Relaxed surfaces of Ca3SnSi2O9 (P21/c)

Miller indices refer to the conventional cell with roughly a = 7.4 Å, b = 10.2 Å, c = 10.5 Å, beta = 91.2°. A slab's termination, or an adsorbate's site, needn't be the most stable one. Unless it was free, the lattice is the bulk crystal's, which may come from another functional.

A (10-2) slab (36 Ca, 108 O, 24 Si and 12 Sn atoms), relaxed in r2SCAN:
180
Lattice="10.0614 0 0 0 17.8187 0 0 0 28.4527" pbc="T T F"
O 1.98 1.828 7.656
Ca 1.978 3.986 7.671
O 3.05 10.737 7.656
Ca 3.053 12.895 7.671
O 0.076 8.039 8.141
O 4.954 16.948 8.141
Ca 4.323 1.487 8.418
O 7.354 7.649 8.405
Ca 0.708 10.397 8.418
O 7.738 16.558 8.405
O 3.876 3.818 8.533
O 1.154 12.728 8.533
O 4.743 8.897 8.688
O 0.288 17.806 8.688
Si 1.454 1.053 8.968
Si 8.797 8.038 9.036
Si 3.577 9.962 8.968
Si 6.295 16.947 9.036
O 6.335 0.733 9.501
O 0.949 4.802 9.497
Sn 5.697 7.352 9.528
O 8.757 9.642 9.501
O 4.082 13.711 9.497
Sn 9.395 16.261 9.528
O 2.768 0.448 9.712
O 6.208 5.398 9.715
O 2.263 9.357 9.712
O 8.884 14.307 9.715
Ca 1.469 7.166 9.88
Ca 3.561 16.075 9.88
O 0.904 2.206 10.085
O 4.127 11.115 10.085
O 3.818 6.512 10.151
O 1.212 15.421 10.151
Sn 4.448 4.526 10.309
Ca 8.34 4.865 10.312
Sn 0.583 13.435 10.309
Ca 6.752 13.774 10.312
O 7.713 2.75 10.447
O 9.077 7.104 10.354
O 7.379 11.66 10.447
O 6.015 16.013 10.354
Si 6.46 1.812 10.743
O 4.989 2.531 10.676
Si 1.187 3.739 10.699
Si 8.632 10.721 10.743
O 0.042 11.44 10.676
Si 3.844 12.649 10.699
O 6.087 8.161 11.295
O 9.006 17.07 11.295
O 2.668 3.809 11.359
O 2.363 12.718 11.359
Ca 9.219 1.54 11.714
Ca 5.873 10.449 11.714
Ca 3.126 1.367 11.849
O 10.05 3.883 11.783
Ca 1.905 10.276 11.849
O 5.042 12.793 11.783
O 1.705 7.951 12.042
O 3.326 16.86 12.042
O 6.675 1.045 12.154
O 8.417 9.955 12.154
O 4.968 4.975 12.31
O 0.063 13.884 12.31
Ca 4.156 7.493 12.4
Ca 8.123 7.677 12.357
Ca 0.875 16.402 12.4
Ca 6.969 16.586 12.357
O 7.729 5.067 12.639
O 7.363 13.977 12.639
O 1.112 0.916 12.905
O 3.919 9.826 12.905
Si 6.244 5.099 13.308
O 10.048 6.325 13.281
Si 8.848 14.008 13.308
O 5.044 15.235 13.281
Si 1.355 7.175 13.399
Si 3.676 16.084 13.399
Sn 9.467 4.398 13.738
Sn 5.625 13.307 13.738
O 6.035 6.66 13.835
O 9.057 15.57 13.835
O 3.997 1.927 13.93
O 8.876 2.416 13.929
O 2.679 6.397 13.903
O 1.033 10.837 13.93
O 6.217 11.325 13.929
O 2.352 15.307 13.903
Ca 3.399 4.189 14.067
Ca 1.632 13.098 14.067
Ca 6.663 1.81 14.386
Ca 8.429 10.719 14.386
O 1.186 3.583 14.524
O 6.064 4.071 14.523
O 3.845 12.492 14.524
O 9.028 12.981 14.523
O 1.005 8.247 14.617
O 7.709 8.511 14.55
O 4.026 17.157 14.617
O 7.383 17.42 14.55
Sn 0.595 1.601 14.715
Sn 4.436 10.51 14.715
Si 3.818 0.9 15.144
Si 6.385 7.733 15.054
Si 1.213 9.809 15.144
Si 8.707 16.643 15.054
O 5.018 8.583 15.171
O 0.013 17.492 15.171
O 8.95 5.082 15.548
O 6.142 13.992 15.548
O 2.333 0.931 15.814
O 2.698 9.841 15.814
O 5.094 1.024 16.143
Ca 3.092 7.231 16.095
Ca 9.187 7.415 16.052
O 9.998 9.933 16.143
Ca 1.939 16.14 16.095
Ca 5.905 16.325 16.052
O 3.386 4.953 16.299
O 1.644 13.863 16.299
O 6.736 6.957 16.411
O 8.356 15.866 16.411
Ca 6.936 4.631 16.603
Ca 8.156 13.541 16.603
O 0.011 2.115 16.67
Ca 0.842 4.459 16.739
O 5.02 11.025 16.67
Ca 4.188 13.368 16.739
O 7.393 2.19 17.094
O 7.699 11.099 17.094
O 1.056 6.747 17.158
O 3.975 15.656 17.158
Si 3.601 4.187 17.709
Si 1.43 13.096 17.709
Si 8.875 2.259 17.753
O 5.073 3.468 17.776
Si 6.217 11.169 17.753
O 10.02 12.377 17.776
O 2.348 3.248 18.005
O 2.683 12.157 18.005
Ca 1.721 1.134 18.141
Sn 5.614 1.473 18.143
O 4.046 7.804 18.099
Ca 3.31 10.043 18.141
Sn 9.478 10.382 18.143
O 0.985 16.713 18.099
O 8.849 8.396 18.302
O 6.243 17.306 18.302
O 9.157 3.792 18.368
O 5.935 12.702 18.368
Ca 6.5 7.742 18.573
Ca 8.592 16.651 18.573
O 3.854 0.601 18.738
O 7.294 5.551 18.74
O 1.177 9.51 18.738
O 7.798 14.46 18.74
Sn 0.667 7.556 18.924
Sn 4.364 16.465 18.924
O 9.113 1.197 18.956
O 3.726 5.265 18.951
O 5.979 10.106 18.956
O 1.304 14.175 18.951
Si 3.766 6.87 19.417
Si 1.265 15.779 19.417
Si 8.608 4.946 19.484
Si 6.484 13.855 19.484
O 9.774 6.011 19.764
O 5.319 14.92 19.764
O 6.185 2.18 19.919
O 8.907 11.089 19.919
Ca 5.738 4.511 20.034
O 2.323 7.259 20.048
Ca 9.354 13.421 20.034
O 2.708 16.168 20.048
O 5.107 6.869 20.312
O 9.985 15.778 20.312
Ca 8.084 2.013 20.782
O 8.081 4.171 20.796
Ca 7.008 10.922 20.782
O 7.011 13.08 20.796

A (10-1) slab (24 Ca, 72 O, 16 Si and 8 Sn atoms), relaxed in r2SCAN:
120
Lattice="10.0614 0 0 0 12.6164 0 0 0 26.2686" pbc="T T F"
O 4.977 10.845 7.568
O 3.628 4.688 7.731
O 6.122 1.651 7.796
O 7.361 5.095 7.914
O 4.159 7.447 7.896
O 7.755 10.83 7.867
O 0.038 5.189 7.982
O 1.872 1.184 8.058
Ca 4.333 0.491 8.237
Si 8.722 4.415 8.235
O 8.876 8.014 8.169
Ca 7.948 0.8 8.385
Ca 6.513 7.198 8.496
Si 6.246 10.631 8.496
Ca 5.545 3.596 8.557
Si 3.713 6.058 8.564
O 0.095 11.823 8.563
Ca 2.022 3.343 8.715
Sn 9.37 9.952 8.727
Sn 0.505 7.047 8.751
Ca 3.509 9.499 8.778
O 8.838 3.001 8.889
O 1.157 8.957 8.936
Si 1.458 12.615 9.041
O 2.244 6.204 9.351
O 6.165 9.26 9.353
O 2.717 11.656 9.367
O 6.102 11.905 9.563
O 3.856 2.484 9.723
O 4.949 5.796 9.662
O 1.044 0.582 10.579
O 10.031 6.638 10.619
O 9.035 9.99 10.664
O 7.746 0.839 10.769
O 7.333 6.55 10.788
O 1.072 3.261 10.905
Si 6.441 12.53 11.044
O 6.216 3.656 11.079
O 3.326 9.53 11.158
O 5.082 0.645 11.505
Ca 8.384 2.929 11.472
Ca 7.006 9.146 11.48
Si 1.25 1.852 11.644
Sn 4.463 2.601 11.595
Sn 5.597 5.57 11.586
Si 8.74 6.387 11.58
Ca 0.824 9.045 11.625
Ca 3.085 11.824 11.72
Ca 1.667 5.289 11.849
Ca 9.27 12.026 11.837
O 5.061 7.59 11.952
O 3.852 4.541 12.101
O 6.826 11.363 12.087
Si 3.648 8.344 12.184
O 2.684 1.648 12.398
O 8.967 5.017 12.351
O 2.325 7.439 12.397
O 8.901 7.707 12.547
O 10.039 1.571 12.633
O 1.135 11.033 12.744
O 6.165 5.626 13.525
O 5.008 2.471 13.636
O 3.87 8.952 13.722
O 7.715 2.394 13.871
O 7.356 9.219 13.872
O 3.937 11.641 13.917
Si 8.678 8.315 14.085
O 1.795 5.296 14.182
O 8.883 12.117 14.168
O 0.03 9.068 14.317
Ca 4.239 4.633 14.431
Ca 6.698 11.369 14.42
Ca 8.116 4.835 14.549
Si 6.281 2.19 14.624
Ca 5.855 7.614 14.644
Sn 9.494 1.441 14.674
Si 3.709 10.272 14.689
Sn 0.566 11.089 14.683
Ca 3.354 1.113 14.796
O 0.051 3.397 14.763
Ca 1.975 7.512 14.789
O 8.357 7.128 15.11
O 1.186 0.387 15.19
Si 1.41 4.129 15.224
O 6.103 0.781 15.364
O 2.715 3.203 15.5
O 2.302 10.108 15.481
O 4.004 6.669 15.604
O 5.001 10.02 15.65
O 6.075 3.46 15.69
O 8.887 1.558 16.546
O 9.979 10.862 16.607
O 1.072 4.753 16.706
O 7.747 5.002 16.901
O 1.135 7.398 16.916
O 7.275 10.454 16.918
Si 6.489 4.044 17.228
O 6.187 7.701 17.332
O 3.807 1.041 17.38
Sn 4.339 6.706 17.542
Ca 8.539 7.16 17.49
Sn 5.536 9.612 17.517
Ca 7.053 0.699 17.554
Ca 0.514 0.446 17.711
O 5.126 4.835 17.706
Si 8.744 10.601 17.705
Si 1.216 6.028 17.772
Ca 1.483 9.461 17.773
Ca 2.917 3.242 17.884
Ca 9.364 3.551 18.032
Si 3.691 12.244 18.034
O 3.845 8.645 18.099
O 6.902 2.858 18.211
O 5.068 11.47 18.286
O 2.725 5.829 18.401
O 9.19 9.212 18.373
O 2.33 11.564 18.354
O 1.092 2.391 18.472
O 8.659 11.971 18.538
O 10.007 5.813 18.701

A (100) slab (24 Ca, 72 O, 16 Si and 8 Sn atoms), relaxed in r2SCAN:
120
Lattice="10.0614 0 0 0 10.4197 0 0 0 28.4529" pbc="T T F"
O 7.36 2.105 7.431
O 7.732 7.314 7.431
O 3.96 0.523 7.507
O 0.078 2.609 7.521
O 1.07 5.733 7.507
O 4.953 7.819 7.521
Ca 1.629 0.865 7.86
Ca 3.402 6.075 7.86
Sn 5.651 1.28 8.007
Sn 9.441 6.49 8.007
O 9.252 0.236 8.137
Si 8.878 1.783 8.064
O 5.84 5.446 8.137
Si 6.215 6.992 8.064
O 5.047 2.836 9.115
O 10.045 8.046 9.115
Ca 0.754 3.97 9.364
Ca 4.276 9.18 9.364
O 6.147 0.123 9.5
O 2.347 2.24 9.497
O 8.945 5.333 9.5
O 2.684 7.45 9.497
O 8.735 2.403 9.631
Ca 6.962 4.19 9.648
O 6.357 7.613 9.631
Ca 8.13 9.4 9.648
O 3.21 4.684 9.666
O 1.821 9.893 9.666
Si 3.627 3.151 9.851
Si 1.404 8.361 9.851
Si 8.641 1.987 11.239
Si 6.451 7.197 11.239
O 8.365 0.418 11.45
O 3.977 2.736 11.413
O 6.727 5.628 11.45
O 1.054 7.945 11.413
Ca 1.973 0.921 11.506
Ca 3.058 6.131 11.506
Ca 5.843 1.041 11.654
O 7.338 2.835 11.684
O 1.103 4.963 11.738
Ca 9.249 6.251 11.654
O 7.754 8.045 11.684
O 3.928 10.173 11.738
O 0.002 2.431 11.882
O 5.029 7.641 11.882
Si 3.768 3.163 13.005
Si 1.263 8.373 13.005
O 3.968 4.74 13.153
O 1.063 9.95 13.153
Sn 0.578 3.851 13.309
Sn 4.453 9.061 13.309
O 2.308 2.595 13.432
Ca 6.672 4.231 13.356
O 2.723 7.805 13.432
Ca 8.42 9.44 13.356
O 8.878 4.979 13.592
O 6.214 10.188 13.592
O 5.027 2.376 13.658
O 0.004 7.586 13.658
O 10.058 2.521 14.795
O 5.035 7.731 14.795
O 1.183 5.128 14.861
O 3.848 10.338 14.861
O 7.338 2.302 15.021
O 7.754 7.511 15.021
Ca 1.641 0.666 15.097
Sn 5.609 1.046 15.144
Ca 3.389 5.876 15.097
Sn 9.483 6.256 15.144
O 8.998 0.157 15.3
O 6.094 5.367 15.3
Si 8.799 1.734 15.448
Si 6.293 6.943 15.448
O 5.033 2.466 16.571
O 10.06 7.676 16.571
O 8.959 5.144 16.715
O 6.134 10.354 16.715
O 2.308 2.062 16.769
Ca 0.812 3.856 16.799
O 2.723 7.272 16.769
Ca 4.218 9.066 16.799
Ca 7.004 3.976 16.947
Ca 8.089 9.186 16.947
O 9.008 2.161 17.04
O 3.334 4.479 17.003
O 6.084 7.371 17.04
O 1.697 9.689 17.003
Si 3.61 2.91 17.214
Si 1.42 8.12 17.214
Si 8.657 1.746 18.602
Si 6.435 6.956 18.602
O 8.241 0.213 18.787
Ca 1.932 0.707 18.805
O 3.705 2.494 18.822
O 6.851 5.423 18.787
Ca 3.099 5.917 18.805
O 1.326 7.704 18.822
O 7.377 2.657 18.956
O 1.117 4.774 18.953
O 7.715 7.867 18.956
O 3.914 9.984 18.953
Ca 5.785 0.927 19.089
Ca 9.307 6.137 19.089
O 0.016 2.061 19.338
O 5.015 7.271 19.338
O 4.221 4.661 20.316
O 0.809 9.871 20.316
Si 3.847 3.114 20.389
Sn 0.62 3.617 20.446
Si 1.184 8.324 20.389
Sn 4.411 8.827 20.446
Ca 6.66 4.032 20.592
Ca 8.432 9.242 20.592
O 5.109 2.288 20.932
O 8.991 4.374 20.945
O 9.983 7.497 20.932
O 6.101 9.583 20.945
O 2.329 2.792 21.022
O 2.702 8.002 21.022

A (011) slab (24 Ca, 72 O, 16 Si and 8 Sn atoms), relaxed in r2SCAN:
120
Lattice="7.3392 0 0 0.2221 14.4828 0 0 0 31.2785" pbc="T T F"
O 4.649 3.335 8.427
O 0.643 3.368 8.455
O 0.823 6.266 8.485
O 4.474 6.265 8.453
Ca 6.332 1.932 9.001
Si 1.06 4.799 9.036
Si 4.274 4.787 8.996
Ca 2.591 2.111 9.148
O 0.812 0.446 9.368
O 2.671 4.54 9.423
O 4.453 0.622 9.801
O 0.62 12.277 10.133
O 5.06 12.352 10.15
Ca 0.739 7.324 10.389
Ca 4.627 7.337 10.351
Ca 2.794 11.013 10.53
Si 1.209 13.792 10.456
O 0.571 4.971 10.639
O 4.844 4.954 10.568
O 2.811 13.332 10.609
Si 4.426 13.779 10.649
O 4.934 9.73 10.829
Sn 6.476 11.034 10.773
O 0.687 9.654 11.062
O 6.527 2.428 11.261
O 2.41 2.303 11.456
O 2.648 7.052 11.579
Sn 6.361 4.431 11.809
Ca 2.663 4.571 11.839
O 6.435 6.678 11.977
O 0.816 14.282 11.988
O 4.713 14.005 12.236
Ca 4.526 1.824 12.337
Sn 0.747 1.886 12.501
O 2.526 11.112 12.754
O 6.674 11.351 12.761
O 4.807 4.026 13.008
O 0.557 3.879 13.112
Si 2.882 7.271 13.169
Sn 0.883 10.038 13.217
O 4.445 7.79 13.285
Si 6.02 7.306 13.407
Ca 4.644 10.217 13.353
Ca 2.728 13.37 13.432
O 6.664 8.766 13.706
Ca 6.46 13.464 13.735
O 2.106 8.526 13.823
O 6.575 1.336 13.85
O 2.031 1.217 14.004
O 2.664 5.924 14.008
O 4.557 12.431 14.622
O 6.192 6.319 14.651
O 4.347 1.795 14.827
O 1.014 12.96 14.934
Ca 4.468 4.727 15.048
Ca 0.748 4.942 15.084
Si 5.928 1.705 15.293
Si 2.765 1.872 15.29
O 0.786 10.331 15.328
O 2.498 3.444 15.608
O 4.619 10.032 15.67
O 6.331 3.146 15.95
Si 4.352 11.604 15.989
Si 1.189 11.771 15.985
Ca 6.369 8.534 16.194
Ca 2.649 8.749 16.231
O 6.103 0.517 16.344
O 2.77 11.681 16.451
O 0.925 7.157 16.628
O 2.56 1.046 16.656
O 4.453 7.552 17.271
O 5.086 12.26 17.274
O 0.542 12.141 17.428
Ca 0.657 0.012 17.543
O 5.011 4.95 17.456
O 0.453 4.71 17.572
Ca 4.389 0.106 17.846
Ca 2.473 3.259 17.925
Si 1.098 6.17 17.872
O 2.672 5.687 17.993
Sn 6.234 3.438 18.061
Si 4.235 6.205 18.11
O 6.56 9.598 18.166
O 2.31 9.45 18.27
O 0.443 2.125 18.518
O 4.591 2.364 18.525
Sn 6.37 11.59 18.777
Ca 2.591 11.652 18.941
O 2.627 13.954 19.042
O 0.682 6.798 19.301
O 6.523 13.677 19.29
Ca 4.454 8.905 19.44
Sn 0.756 9.045 19.47
O 4.469 6.424 19.699
O 4.707 11.173 19.822
O 0.59 11.048 20.018
O 6.43 3.822 20.216
O 2.183 3.746 20.449
Sn 0.641 2.442 20.505
O 6.546 8.506 20.639
Si 2.913 14.18 20.63
O 4.306 0.145 20.669
Ca 4.323 2.463 20.748
O 2.273 8.522 20.71
Si 6.13 14.167 20.823
Ca 2.49 6.139 20.927
Ca 6.378 6.152 20.889
O 2.057 1.124 21.128
O 6.497 1.199 21.145
O 2.664 12.854 21.478
O 4.446 8.936 21.856
O 6.305 13.031 21.911
Ca 4.526 11.365 22.131
Si 6.057 8.677 22.243
Si 2.843 8.689 22.283
Ca 0.785 11.544 22.278
O 2.643 7.211 22.826
O 6.294 7.21 22.794
O 6.474 10.109 22.823
O 2.468 10.141 22.851
